Relaxed point defects in Hg3SeS2 (C2)

Each is one defect in a periodic cell, named by the atoms that it adds and removes. Nearby atoms may have rearranged, and its site needn't be the most stable one. Unless it was free, the lattice is the bulk crystal's, which may come from another functional.

One S vacancy (Hg24S15Se8, charge +2), relaxed in r2SCAN+rVV10:
47
Lattice="7.323 -8.3954 -0.0241 -7.323 -8.3954 0.0241 -7.2752 0 -9.5902" pbc="T T T"
Se -7.311 -6.218 -9.567
Se -7.225 -14.687 -9.484
Se -10.991 -8.295 -9.544
Hg -5.369 -13.384 -8.212
Hg -8.495 -11.979 -8.053
Hg -11.972 -10.019 -8.01
Hg -4.753 -5.763 -7.972
Hg -4.792 -9.745 -7.925
Hg -1.115 -7.802 -7.902
Hg -8.347 -3.645 -7.948
Hg -8.49 -7.639 -7.84
S -5.437 -11.566 -6.379
S -1.822 -9.498 -6.374
S -1.805 -5.229 -6.4
S -5.453 -3.148 -6.358
S -9.189 -9.369 -6.262
S -5.448 -7.399 -6.332
S -9.136 -5.267 -6.334
Hg -3.541 -11.808 -4.876
Hg 0.08 -9.619 -4.948
Hg -3.611 -7.549 -4.796
Hg -7.315 -5.408 -4.769
Hg -0.069 -5.282 -4.757
Hg -3.627 -3.424 -4.814
Hg -7.311 -9.573 -4.738
Hg 3.964 -8.444 -4.296
S 1.858 -9.35 -3.34
S 1.825 -5.328 -3.301
S -1.775 -3.161 -3.298
S -1.819 -11.53 -3.214
S -5.457 -9.525 -3.228
S -1.81 -7.412 -3.222
S -5.502 -5.257 -3.183
S -1.53 -15.661 -3.106
Hg -2.58 -14.009 -1.725
Hg 1.047 -11.975 -1.661
Hg -2.571 -9.792 -1.685
Hg 1.177 -7.645 -1.676
Hg -2.555 -5.727 -1.67
Hg 1.135 -3.571 -1.742
Hg -6.103 -7.781 -1.643
Hg -2.446 -1.634 -1.477
Se 3.658 -8.299 -0.066
Se -3.523 -4.04 -0.094
Se -0.043 -10.366 -0.036
Se 3.591 -4.165 -0.028
Se 0.014 -2.063 -0.022

One S vacancy (Hg24S15Se8, charge -2), relaxed in r2SCAN+rVV10:
47
Lattice="7.323 -8.3954 -0.0241 -7.323 -8.3954 0.0241 -7.2752 0 -9.5902" pbc="T T T"
Se -3.642 -8.338 -9.585
Se -7.213 -14.548 -9.485
Hg -4.743 -9.96 -7.984
Hg -11.97 -9.928 -7.999
Hg -8.426 -7.81 -7.98
Hg -4.717 -5.744 -7.984
Hg -8.488 -3.584 -8.024
Hg -8.359 -11.944 -7.888
Hg -0.968 -7.758 -7.923
Hg -4.557 -14.653 -7.668
S -9.064 -9.471 -6.355
S -1.769 -9.406 -6.355
S -9.129 -5.245 -6.379
S -5.453 -3.066 -6.361
S -5.442 -11.593 -6.344
S -5.456 -7.343 -6.349
S -1.767 -5.256 -6.345
Hg -4.2 -15.797 -4.972
Hg -7.193 -9.651 -4.85
Hg -3.584 -11.765 -4.841
Hg -3.66 -7.442 -4.763
Hg -7.331 -5.333 -4.786
Hg -3.608 -3.207 -4.844
Hg -0.017 -9.654 -4.737
Hg -0.024 -5.316 -4.712
S -1.769 -11.615 -3.271
S -1.784 -3.172 -3.306
S 1.793 -9.568 -3.16
S -5.451 -9.452 -3.195
S -1.846 -7.317 -3.198
S -5.482 -5.28 -3.247
S 1.828 -5.293 -3.204
S -1.646 -15.846 -3.122
Hg -6.492 -7.662 -1.833
Hg -2.621 -9.894 -1.717
Hg -2.613 -5.592 -1.661
Hg -2.444 -1.368 -1.74
Hg -2.403 -14.16 -1.558
Hg 1.313 -11.918 -1.614
Hg 1.135 -7.814 -1.61
Hg 1.125 -3.545 -1.643
Se 3.603 -12.458 -0.055
Se -3.68 -12.555 0.005
Se -0.035 -10.419 -0.006
Se -3.703 -8.295 -0.018
Se -0.037 -6.224 -0.019
Se -0.047 -1.973 -0.009

One S vacancy (Hg24S15Se8, charge +1, atomic moments summing to 0.6 μB), loosely relaxed in r2SCAN+rVV10:
47
Lattice="7.323 -8.3954 -0.0241 -7.323 -8.3954 0.0241 -7.2752 0 -9.5902" pbc="T T T"
Se -11.012 -8.288 -9.561
Se -7.188 -14.647 -9.479
Hg -8.324 -11.99 -8.003
Hg -12 -10.002 -8.03
Hg -1.113 -7.83 -8.023
Hg -4.715 -5.732 -7.965
Hg -8.416 -3.651 -7.988
Hg -4.756 -9.859 -7.95
Hg -8.468 -7.661 -7.901
Hg -4.835 -14.094 -7.685
S -1.858 -9.476 -6.448
S -1.747 -5.216 -6.407
S -5.461 -3.138 -6.382
S -5.472 -11.519 -6.343
S -9.226 -9.338 -6.297
S -5.453 -7.347 -6.347
S -9.143 -5.244 -6.32
Hg -0.023 -9.568 -4.937
Hg -3.61 -11.645 -4.816
Hg -7.34 -9.561 -4.782
Hg -3.64 -7.46 -4.796
Hg -7.319 -5.333 -4.763
Hg 0.012 -5.307 -4.804
Hg -3.66 -3.364 -4.814
Hg -3.438 -16.596 -4.442
S 1.859 -9.277 -3.463
S 1.875 -5.32 -3.322
S -1.827 -3.199 -3.28
S -1.8 -11.472 -3.246
S -5.518 -9.481 -3.225
S -1.841 -7.358 -3.228
S -5.497 -5.222 -3.194
S -1.584 -15.666 -3.119
Hg 1.167 -3.593 -1.75
Hg -2.574 -9.797 -1.665
Hg 1.166 -7.681 -1.709
Hg -2.582 -5.668 -1.652
Hg -2.495 -14.03 -1.63
Hg -6.208 -7.773 -1.636
Hg 1.109 -12.03 -1.548
Hg -2.524 -1.668 -1.518
Se 3.606 -8.363 -0.09
Se -0.013 -2.106 -0.057
Se -3.707 -12.543 -0.005
Se 3.626 -12.548 -0.011
Se -0.046 -10.352 -0.045
Se -0.026 -6.221 -0.021

One S vacancy (Hg24S15Se8, charge -1, atomic moments summing to 0.7 μB), relaxed in r2SCAN+rVV10:
47
Lattice="7.323 -8.3954 -0.0241 -7.323 -8.3954 0.0241 -7.2752 0 -9.5902" pbc="T T T"
Se -3.648 -8.352 -9.599
Se -7.245 -14.61 -9.539
Se -3.73 -12.644 -9.457
Hg -12.001 -9.969 -8.017
Hg -4.678 -9.995 -7.993
Hg -8.404 -7.769 -7.953
Hg -1.061 -7.795 -7.98
Hg -4.705 -5.743 -7.976
Hg -8.49 -3.595 -8.035
Hg -8.358 -11.971 -7.937
Hg -4.65 -14.52 -7.469
S -9.098 -9.455 -6.372
S -1.797 -9.42 -6.352
S -1.747 -5.259 -6.368
S -5.455 -3.114 -6.375
S -5.42 -11.58 -6.331
S -5.428 -7.332 -6.318
S -9.047 -5.224 -6.327
Hg -3.927 -15.823 -5.069
Hg -7.241 -9.604 -4.867
Hg -3.584 -11.705 -4.793
Hg 0.004 -9.578 -4.791
Hg -3.604 -7.45 -4.769
Hg -7.222 -5.353 -4.791
Hg -3.63 -3.253 -4.835
Hg -0.002 -5.295 -4.747
S 1.836 -9.439 -3.27
S -1.837 -15.833 -3.244
S -1.794 -11.552 -3.206
S -5.502 -9.464 -3.217
S -1.835 -7.317 -3.162
S -5.445 -5.255 -3.185
S 1.842 -5.3 -3.239
S -1.848 -3.218 -3.249
Hg -2.471 -1.331 -1.791
Hg -2.476 -14.138 -1.65
Hg -2.572 -9.825 -1.667
Hg 1.118 -7.773 -1.665
Hg -6.367 -7.746 -1.726
Hg 1.128 -3.571 -1.668
Hg 1.188 -11.975 -1.596
Hg -2.615 -5.595 -1.611
Se -3.669 -12.567 -0.01
Se -0.028 -10.406 -0.023
Se -3.736 -8.292 0.007
Se -0.007 -6.221 -0.009
Se -0.059 -2.011 -0.046

One Se vacancy (Hg24S16Se7, charge +2), relaxed in r2SCAN+rVV10:
47
Lattice="7.323 -8.3954 -0.0241 -7.323 -8.3954 0.0241 -7.2752 0 -9.5902" pbc="T T T"
Se -10.964 -12.528 -9.575
Se -3.586 -8.298 -9.586
Se -7.307 -1.945 -9.579
Hg -8.411 -11.973 -8.079
Hg -4.723 -9.917 -7.976
Hg -4.882 -1.454 -7.983
Hg -8.338 -7.752 -7.864
Hg -4.809 -5.616 -7.907
Hg -8.327 -3.546 -7.906
Hg -4.535 -14.07 -7.821
Hg -1.85 -7.564 -7.645
S -1.612 -5.337 -6.516
S -5.405 -15.782 -6.356
S -5.411 -11.619 -6.41
S -9.123 -9.504 -6.395
S -9.088 -5.295 -6.407
S -1.759 -9.647 -6.3
S -5.44 -7.364 -6.335
S -5.429 -3.178 -6.341
Hg -7.301 -9.675 -4.858
Hg 0.194 -5.512 -4.907
Hg -3.589 -15.98 -4.776
Hg -3.607 -11.584 -4.813
Hg -3.607 -7.543 -4.806
Hg -3.641 -3.163 -4.774
Hg 0.059 -9.643 -4.748
Hg -7.388 -5.511 -4.726
S -5.515 -9.712 -3.287
S -1.799 -15.773 -3.169
S -1.839 -11.624 -3.184
S 1.875 -9.505 -3.179
S -1.82 -7.398 -3.226
S -1.847 -3.2 -3.216
S -5.6 -5.337 -3.097
S 1.805 -5.309 -3.142
Hg -5.477 -7.59 -2.019
Hg -2.72 -14.007 -1.789
Hg 1.05 -7.734 -1.735
Hg -2.473 -5.637 -1.667
Hg 1.114 -11.969 -1.558
Hg -2.518 -9.875 -1.632
Hg 1.044 -3.542 -1.647
Hg -2.421 -1.447 -1.621
Se 3.606 -12.554 -0.041
Se -0.039 -10.343 -0.036
Se -3.778 -8.295 -0.043
Se -0.034 -6.245 -0.005

One Se vacancy (Hg24S16Se7, charge -2), relaxed in r2SCAN+rVV10:
47
Lattice="7.323 -8.3954 -0.0241 -7.323 -8.3954 0.0241 -7.2752 0 -9.5902" pbc="T T T"
Se -3.602 -4.231 -9.585
Hg -0.681 -7.554 -8.142
Hg -4.733 -9.975 -8.044
Hg -12.059 -9.841 -7.959
Hg -4.683 -14.074 -7.869
Hg -8.332 -12.041 -7.882
Hg -8.41 -7.795 -7.934
Hg -4.679 -5.772 -7.929
Hg -8.393 -3.479 -7.906
S -5.434 -11.677 -6.48
S -5.446 -7.417 -6.355
S -9.087 -5.286 -6.407
S -5.441 -3.119 -6.422
S -5.445 -15.762 -6.324
S -1.96 -9.653 -6.278
S -9.027 -9.494 -6.313
S -1.834 -5.201 -6.265
Hg -7.249 -5.405 -4.889
Hg -3.616 -15.857 -4.752
Hg -3.66 -11.287 -4.775
Hg -0.075 -9.677 -4.824
Hg -7.194 -9.631 -4.763
Hg -3.618 -7.637 -4.804
Hg 0.038 -5.442 -4.781
Hg -3.607 -3.361 -4.844
S -5.396 -5.182 -3.399
S -5.367 -9.635 -3.256
S 1.765 -9.526 -3.281
S -1.773 -15.82 -3.199
S -1.81 -7.448 -3.231
S 1.835 -5.355 -3.194
S -1.833 -3.207 -3.185
S -1.86 -11.697 -3.096
Hg 1.05 -12.038 -1.77
Hg -2.516 -14.065 -1.708
Hg 1.135 -7.797 -1.675
Hg -2.527 -5.722 -1.684
Hg 1.096 -3.517 -1.739
Hg -2.561 -9.941 -1.575
Hg -2.526 -1.477 -1.642
Hg -6.601 -6.972 -1.104
Se 3.583 -12.61 -0.073
Se 3.579 -8.339 -0.064
Se -0.027 -10.544 -0.031
Se -3.662 -8.302 0.002
Se -0.038 -6.248 -0.025
Se -0.033 -1.979 -0.048

One Se vacancy (Hg24S16Se7, charge +1, atomic moments summing to 0.6 μB), relaxed in r2SCAN+rVV10:
47
Lattice="7.323 -8.3954 -0.0241 -7.323 -8.3954 0.0241 -7.2752 0 -9.5902" pbc="T T T"
Se -10.949 -12.554 -9.559
Se -7.367 -10.394 -9.57
Hg -1.076 -7.622 -8.069
Hg -4.686 -9.892 -7.96
Hg -4.922 -1.451 -7.97
Hg -8.386 -12.003 -7.943
Hg -8.35 -7.729 -7.87
Hg -4.725 -5.684 -7.903
Hg -8.375 -3.469 -7.865
Hg -4.628 -14.072 -7.83
S -5.404 -11.595 -6.406
S -9.151 -9.436 -6.363
S -9.109 -5.257 -6.403
S -1.703 -5.312 -6.402
S -5.448 -15.775 -6.334
S -1.807 -9.51 -6.319
S -5.436 -7.365 -6.322
S -5.442 -3.201 -6.349
Hg -3.511 -7.582 -4.906
Hg -3.618 -15.912 -4.762
Hg -3.588 -11.574 -4.826
Hg -7.32 -9.636 -4.843
Hg -0.004 -9.647 -4.762
Hg -7.389 -5.487 -4.756
Hg 0.096 -5.426 -4.817
Hg -3.605 -3.25 -4.836
S -5.538 -9.714 -3.278
S -1.797 -15.773 -3.171
S -1.85 -11.624 -3.166
S 1.816 -9.549 -3.197
S -1.825 -7.427 -3.203
S -1.86 -3.214 -3.209
S -5.627 -5.335 -3.099
S 1.804 -5.321 -3.148
Hg -5.505 -7.573 -2.034
Hg -2.663 -14.045 -1.727
Hg 4.743 -9.891 -1.68
Hg 1.114 -7.766 -1.686
Hg -2.479 -5.662 -1.653
Hg 1.079 -11.954 -1.566
Hg -2.527 -9.871 -1.611
Hg 1.064 -3.568 -1.618
Se 3.562 -12.577 -0.042
Se -3.815 -8.293 -0.035
Se 3.642 -8.313 -0.032
Se -0.044 -6.231 -0.016
Se -0.057 -1.953 -0.005

One Se vacancy (Hg24S16Se7, charge -1, atomic moments summing to 0.6 μB), relaxed in r2SCAN+rVV10:
47
Lattice="7.323 -8.3954 -0.0241 -7.323 -8.3954 0.0241 -7.2752 0 -9.5902" pbc="T T T"
Hg -4.689 -9.935 -8.055
Hg -0.975 -7.87 -7.978
Hg -8.464 -7.789 -8.003
Hg -4.692 -5.759 -7.99
Hg -8.325 -3.552 -7.969
Hg -4.584 -14.073 -7.857
Hg -8.339 -11.929 -7.874
Hg -11.975 -9.904 -7.939
S -5.372 -11.683 -6.532
S -5.42 -15.792 -6.365
S -5.407 -7.441 -6.412
S -9.049 -5.307 -6.449
S -1.745 -5.291 -6.409
S -5.403 -3.205 -6.434
S -1.811 -9.616 -6.329
S -9.041 -9.483 -6.336
Hg -7.248 -5.45 -4.877
Hg 0.07 -5.457 -4.851
Hg -3.61 -15.916 -4.78
Hg 0.008 -9.703 -4.782
Hg -7.202 -9.623 -4.796
Hg -3.669 -7.628 -4.761
Hg -3.65 -3.425 -4.79
Hg -3.768 -11.415 -4.703
S -5.366 -9.644 -3.299
S 1.848 -9.546 -3.252
S -1.796 -7.45 -3.268
S -5.452 -5.286 -3.312
S -1.765 -15.802 -3.242
S -1.857 -11.609 -3.196
S 1.838 -5.346 -3.237
S -1.809 -3.253 -3.247
Hg -2.578 -14.042 -1.798
Hg 1.159 -3.492 -1.762
Hg 1.015 -12.094 -1.704
Hg 1.149 -7.799 -1.71
Hg -2.502 -5.746 -1.7
Hg -2.493 -1.54 -1.68
Hg -2.56 -9.892 -1.614
Hg 0.116 -14.543 -0.236
Se 3.687 -8.35 -0.092
Se 0.011 -6.259 -0.058
Se -3.682 -4.219 -0.071
Se 0.005 -1.981 -0.063
Se -3.65 -12.59 -0.031
Se -0.008 -10.449 -0.041
Se -3.711 -8.309 -0.01

One Hg vacancy (Hg23S16Se8, charge -2), relaxed in r2SCAN+rVV10:
47
Lattice="7.323 -8.3954 -0.0241 -7.323 -8.3954 0.0241 -7.2752 0 -9.5902" pbc="T T T"
Se -7.314 -10.438 -9.586
Hg -1.092 -7.791 -8.022
Hg -8.401 -7.743 -7.95
Hg -4.694 -5.688 -7.954
Hg -8.322 -12.013 -7.924
Hg -4.714 -9.856 -7.887
Hg -12.044 -9.745 -7.852
Hg -8.401 -3.586 -7.941
S -9.102 -9.426 -6.377
S -1.732 -9.447 -6.374
S -1.763 -5.277 -6.388
S -9.146 -5.241 -6.365
S -5.405 -3.144 -6.372
S -5.551 -15.846 -6.317
S -5.449 -11.5 -6.297
S -5.435 -7.325 -6.345
Hg 0.261 -9.398 -4.976
Hg 0.172 -5.539 -4.957
Hg -3.691 -15.878 -4.829
Hg -3.629 -11.636 -4.761
Hg -7.323 -9.649 -4.764
Hg -3.615 -7.489 -4.795
Hg -7.36 -5.393 -4.771
Hg -3.566 -3.273 -4.843
S -1.854 -15.746 -3.293
S -1.729 -3.148 -3.329
S -1.852 -11.568 -3.168
S -5.514 -9.45 -3.181
S -1.819 -7.395 -3.219
S -5.517 -5.294 -3.245
S 1.841 -5.316 -3.22
S 1.843 -9.577 -3.124
Hg -2.586 -5.679 -1.684
Hg 1.11 -3.593 -1.676
Hg -2.485 -14.069 -1.649
Hg 1.259 -11.963 -1.607
Hg -2.574 -9.874 -1.588
Hg 1.132 -7.807 -1.643
Hg -6.257 -7.736 -1.644
Hg -2.689 -1.875 -1.427
Se 3.612 -12.546 -0.074
Se -0.058 -14.594 -0.027
Se -3.714 -12.524 -0.022
Se 3.628 -8.368 -0.03
Se -3.707 -8.252 0
Se -0.011 -6.221 -0.03
Se -0.019 -2.04 -0.015

One interstitial S atom (Hg24S17Se8, charge -2), loosely relaxed in r2SCAN+rVV10:
49
Lattice="7.323 -8.3954 -0.0241 -7.323 -8.3954 0.0241 -7.2752 0 -9.5902" pbc="T T T"
Se -3.655 -8.245 -9.552
Se -7.337 -14.524 -9.52
Se -10.93 -8.371 -9.517
Se -7.326 -1.954 -9.547
Hg -7.878 -12.203 -8.467
Hg -4.742 -14.1 -8.011
Hg -4.758 -9.912 -7.999
Hg -8.404 -7.681 -8.024
Hg -1.15 -7.62 -7.851
Hg -4.728 -5.643 -7.871
Hg -8.394 -3.549 -7.925
Hg -11.922 -9.89 -7.798
S -5.477 -11.701 -6.563
S -5.428 -15.734 -6.368
S -1.859 -3.638 -6.412
S -1.865 -9.419 -6.34
S -9.086 -9.177 -6.262
S -5.479 -7.326 -6.294
S -9.157 -5.209 -6.347
S -5.575 -3.077 -6.302
S -1.934 -5.649 -5.94
Hg -7.197 -9.7 -4.885
Hg -3.601 -15.838 -4.784
Hg -3.726 -11.689 -4.763
Hg 0.004 -9.558 -4.84
Hg -7.342 -5.362 -4.787
Hg -3.725 -7.701 -4.66
Hg 0.085 -5.732 -4.64
Hg -3.897 -3.202 -4.524
S -5.281 -9.903 -3.453
S 1.884 -9.314 -3.357
S -1.812 -15.748 -3.182
S -1.787 -11.628 -3.191
S 1.916 -5.284 -3.179
S -5.521 -5.163 -3.231
S -1.905 -7.557 -3.051
S -1.917 -3.13 -3.109
Hg 1.113 -11.749 -1.79
Hg -6.272 -7.936 -1.786
Hg 1.239 -7.646 -1.656
Hg -2.563 -5.67 -1.69
Hg -2.524 -14.012 -1.645
Hg -2.529 -9.934 -1.597
Hg 1.172 -3.502 -1.607
Hg 4.86 -9.793 -1.547
Se 0.074 -10.053 -0.216
Se 3.6 -12.534 -0.082
Se -0.002 -6.089 -0.042
Se 3.574 -4.111 -0.015

One interstitial Se atom (Hg24S16Se9, charge -2), relaxed in r2SCAN+rVV10:
49
Lattice="7.323 -8.3954 -0.0241 -7.323 -8.3954 0.0241 -7.2752 0 -9.5902" pbc="T T T"
Se -3.663 -8.246 -9.556
Se -7.372 -14.519 -9.532
Se -7.349 -1.98 -9.529
Se -10.89 -8.409 -9.445
Hg -7.976 -12.193 -8.596
Hg -8.417 -7.721 -8.121
Hg -4.802 -14.115 -7.998
Hg -4.763 -9.893 -7.983
Hg -4.753 -5.636 -7.888
Hg -8.395 -3.599 -7.908
Hg -1.177 -7.615 -7.842
Hg -4.624 -1.556 -7.802
S -5.446 -11.679 -6.533
S -5.451 -15.771 -6.364
Se -9.148 -11.618 -6.4
S -9.162 -5.299 -6.362
S -1.853 -9.443 -6.344
S -5.443 -7.341 -6.292
S -5.615 -3.155 -6.303
S -8.934 -9.102 -6.161
S -1.991 -5.614 -6.052
Hg -3.66 -15.816 -4.753
Hg -3.667 -11.688 -4.803
Hg -7.024 -9.561 -4.796
Hg 0.011 -9.574 -4.844
Hg -7.373 -5.422 -4.768
Hg -3.633 -7.598 -4.7
Hg -0.013 -5.616 -4.72
Hg -3.948 -3.36 -4.49
S -5.157 -9.904 -3.369
S 1.9 -9.36 -3.37
S 1.838 -5.274 -3.258
S -1.847 -15.778 -3.178
S -1.769 -11.647 -3.204
S -5.567 -5.24 -3.191
S -1.953 -3.189 -3.061
S -1.871 -7.546 -3.027
Hg 1.149 -11.757 -1.771
Hg -2.568 -14.037 -1.67
Hg -6.23 -8.007 -1.654
Hg 1.25 -7.628 -1.716
Hg -2.529 -5.652 -1.664
Hg -2.491 -9.913 -1.622
Hg 1.157 -3.487 -1.64
Hg 4.81 -9.854 -1.511
Se 0.095 -10.005 -0.242
Se 3.559 -12.557 -0.061
Se 0.039 -6.069 -0.068
Se 3.554 -4.116 -0.058

One interstitial Hg atom (Hg25S16Se8, charge +2), loosely relaxed in r2SCAN+rVV10:
49
Lattice="7.323 -8.3954 -0.0241 -7.323 -8.3954 0.0241 -7.2752 0 -9.5902" pbc="T T T"
Se -7.14 -10.527 -9.488
Hg -9.797 -10.604 -8.605
Hg -4.58 -14.161 -8.001
Hg -4.604 -9.804 -7.899
Hg -1.142 -7.82 -7.941
Hg -8.335 -7.558 -7.87
Hg -8.456 -3.536 -7.916
Hg -5.288 -1.261 -7.902
Hg -7.611 -12.415 -7.814
Hg -4.77 -5.574 -7.82
S -5.426 -15.761 -6.401
S -9.141 -9.322 -6.394
S -5.443 -7.372 -6.365
S -5.374 -11.486 -6.321
S -1.808 -9.507 -6.333
S -1.659 -5.329 -6.35
S -9.12 -5.241 -6.323
S -5.481 -3.2 -6.336
Hg -7.246 -9.769 -4.926
Hg -3.644 -15.89 -4.785
Hg -0.006 -9.636 -4.76
Hg -3.62 -7.443 -4.835
Hg -7.278 -5.385 -4.795
Hg -3.637 -3.238 -4.824
Hg -3.599 -11.84 -4.738
Hg 0.035 -5.49 -4.673
S -1.832 -3.149 -3.263
S -1.827 -15.812 -3.242
S -5.529 -9.539 -3.226
S 1.795 -9.506 -3.191
S -1.851 -7.368 -3.221
S -5.497 -5.349 -3.202
S 1.879 -5.309 -3.19
S -1.822 -11.619 -3.136
Hg -2.725 -9.66 -2.012
Hg 1.152 -11.949 -1.751
Hg 4.735 -9.804 -1.764
Hg -6.287 -7.747 -1.78
Hg 1.089 -3.491 -1.75
Hg -2.393 -14.047 -1.64
Hg 1.129 -7.792 -1.605
Hg -2.519 -5.626 -1.645
Se 3.647 -8.279 -0.054
Se -0.017 -6.151 -0.064
Se 3.485 -4.19 -0.104
Se -0.082 -14.694 -0.035
Se 3.627 -12.495 -0.029
Se -3.768 -8.332 -0.045
Se -0.101 -2.011 -0.035

One interstitial Hg atom (Hg25S16Se8, charge +1, atomic moments summing to 0.7 μB), relaxed in r2SCAN+rVV10:
49
Lattice="7.323 -8.3954 -0.0241 -7.323 -8.3954 0.0241 -7.2752 0 -9.5902" pbc="T T T"
Se -7.208 -10.491 -9.579
Hg -10.144 -10.717 -8.088
Hg -4.645 -14.064 -7.965
Hg -4.69 -9.855 -7.956
Hg -1.14 -7.794 -7.959
Hg -7.732 -12.355 -7.943
Hg -8.327 -7.609 -7.901
Hg -4.768 -5.646 -7.921
Hg -8.444 -3.548 -7.948
Hg -5.42 -1.132 -7.907
S -5.466 -15.719 -6.389
S -1.815 -9.498 -6.374
S -5.41 -7.377 -6.365
S -1.667 -5.309 -6.4
S -5.394 -11.523 -6.341
S -9.036 -9.273 -6.28
S -9.099 -5.241 -6.344
S -5.555 -3.208 -6.337
Hg -3.622 -15.94 -4.849
Hg -3.578 -11.721 -4.778
Hg -0.031 -9.666 -4.768
Hg -3.571 -7.496 -4.839
Hg -7.254 -5.389 -4.81
Hg -3.702 -3.298 -4.825
Hg -7.212 -9.556 -4.709
Hg 0.008 -5.433 -4.692
S -1.772 -15.868 -3.331
S 1.822 -9.47 -3.251
S -1.858 -3.186 -3.296
S -1.798 -11.568 -3.174
S -5.375 -9.539 -3.161
S -1.787 -7.382 -3.244
S -5.467 -5.335 -3.207
S 1.871 -5.303 -3.21
Hg 1.161 -11.938 -1.753
Hg 4.69 -9.862 -1.795
Hg -2.602 -9.767 -1.756
Hg -2.531 -14.192 -1.736
Hg 1.151 -7.757 -1.662
Hg -6.076 -7.712 -1.692
Hg -2.535 -5.7 -1.651
Hg 1.169 -3.505 -1.708
Se -0.086 -14.685 -0.062
Se 3.653 -12.506 -0.056
Se 3.64 -8.327 -0.075
Se -0.001 -6.165 -0.064
Se 3.566 -4.227 -0.143
Se -0.093 -2.001 -0.062
Se -3.702 -8.231 -0.046

S in place of one Hg atom (Hg23S17Se8, charge +2), loosely relaxed in r2SCAN+rVV10:
48
Lattice="7.323 -8.3954 -0.0241 -7.323 -8.3954 0.0241 -7.2752 0 -9.5902" pbc="T T T"
Se -7.351 -10.512 -9.557
Se -7.356 -2.009 -9.538
Hg -1.09 -7.899 -8.069
Hg -4.879 -5.651 -8.06
Hg -4.656 -14.059 -7.957
Hg -4.607 -9.808 -7.984
Hg -8.425 -7.769 -7.956
Hg -4.714 -1.541 -7.969
Hg -8.377 -3.619 -7.915
Hg -7.845 -11.942 -7.541
S -5.368 -15.822 -6.472
S -5.295 -11.451 -6.39
S -9.078 -9.477 -6.365
S -5.438 -7.295 -6.371
S -5.418 -3.175 -6.352
S -1.794 -9.422 -6.337
S -9.093 -5.281 -6.335
S -1.245 -5.165 -5.855
Hg -3.583 -15.94 -4.862
Hg -3.455 -11.617 -4.869
Hg 0.005 -9.62 -4.784
Hg -7.293 -9.504 -4.769
Hg -3.633 -7.441 -4.826
S 0.195 -6.112 -4.767
Hg -7.267 -5.449 -4.787
Hg -3.699 -3.196 -4.708
S 1.518 -5.034 -3.745
S -1.839 -15.809 -3.254
S -1.797 -11.598 -3.163
S -5.536 -9.488 -3.157
S 1.791 -9.497 -3.207
S -5.504 -5.323 -3.168
S -1.88 -3.149 -3.169
S -1.961 -7.433 -3.122
Hg 1.061 -3.43 -1.763
Hg -2.531 -14.07 -1.7
Hg 4.741 -9.813 -1.667
Hg -2.6 -5.595 -1.697
Hg 1.075 -12.037 -1.622
Hg -2.655 -9.97 -1.594
Hg 0.971 -7.929 -1.584
Hg -6.209 -7.699 -1.606
Se 3.33 -4.148 -0.303
Se 3.611 -8.227 -0.068
Se -0.069 -6.224 -0.061
Se -0.171 -14.572 -0.007
Se 3.618 -12.482 -0.021
Se -3.741 -8.341 -0.005

S in place of one Hg atom (Hg23S17Se8, charge +1, atomic moments summing to 0.7 μB), loosely relaxed in r2SCAN+rVV10:
48
Lattice="7.323 -8.3954 -0.0241 -7.323 -8.3954 0.0241 -7.2752 0 -9.5902" pbc="T T T"
Se -7.345 -10.501 -9.586
Se -7.341 -2.003 -9.524
Hg -4.63 -14.11 -7.978
Hg -4.627 -9.803 -8.011
Hg -8.416 -7.805 -7.968
Hg -1.052 -7.846 -8.028
Hg -4.803 -5.647 -8.029
Hg -8.373 -3.615 -7.916
Hg -4.722 -1.543 -7.928
Hg -7.889 -11.983 -7.62
S -5.305 -15.876 -6.501
S -5.315 -11.44 -6.418
S -9.073 -9.493 -6.364
S -5.451 -7.3 -6.39
S -9.092 -5.285 -6.352
S -1.787 -9.39 -6.342
S -5.429 -3.198 -6.322
S -1.302 -5.075 -5.841
Hg -3.565 -15.925 -4.863
Hg -3.48 -11.624 -4.895
Hg 0.021 -9.561 -4.797
Hg -7.292 -9.544 -4.768
Hg -3.683 -7.483 -4.807
Hg -7.27 -5.447 -4.796
S 0.141 -5.985 -4.716
Hg -3.698 -3.211 -4.69
S -5.791 -13.332 -3.682
S -1.823 -15.785 -3.25
S -1.796 -11.612 -3.212
S -5.533 -9.478 -3.163
S 1.801 -9.469 -3.214
S -5.507 -5.323 -3.176
S -1.877 -3.145 -3.152
S -2.025 -7.509 -3.099
Hg -2.572 -14.066 -1.715
Hg -2.657 -9.965 -1.662
Hg 4.74 -9.826 -1.65
Hg -2.628 -5.662 -1.672
Hg 1.015 -3.49 -1.717
Hg 1.082 -12.03 -1.638
Hg 0.982 -7.893 -1.603
Hg -6.199 -7.718 -1.597
Se 3.414 -4.135 -0.233
Se 3.625 -8.216 -0.072
Se -0.078 -6.229 -0.055
Se -0.138 -14.569 -0.009
Se 3.619 -12.498 -0.028
Se -3.731 -8.396 -0.009
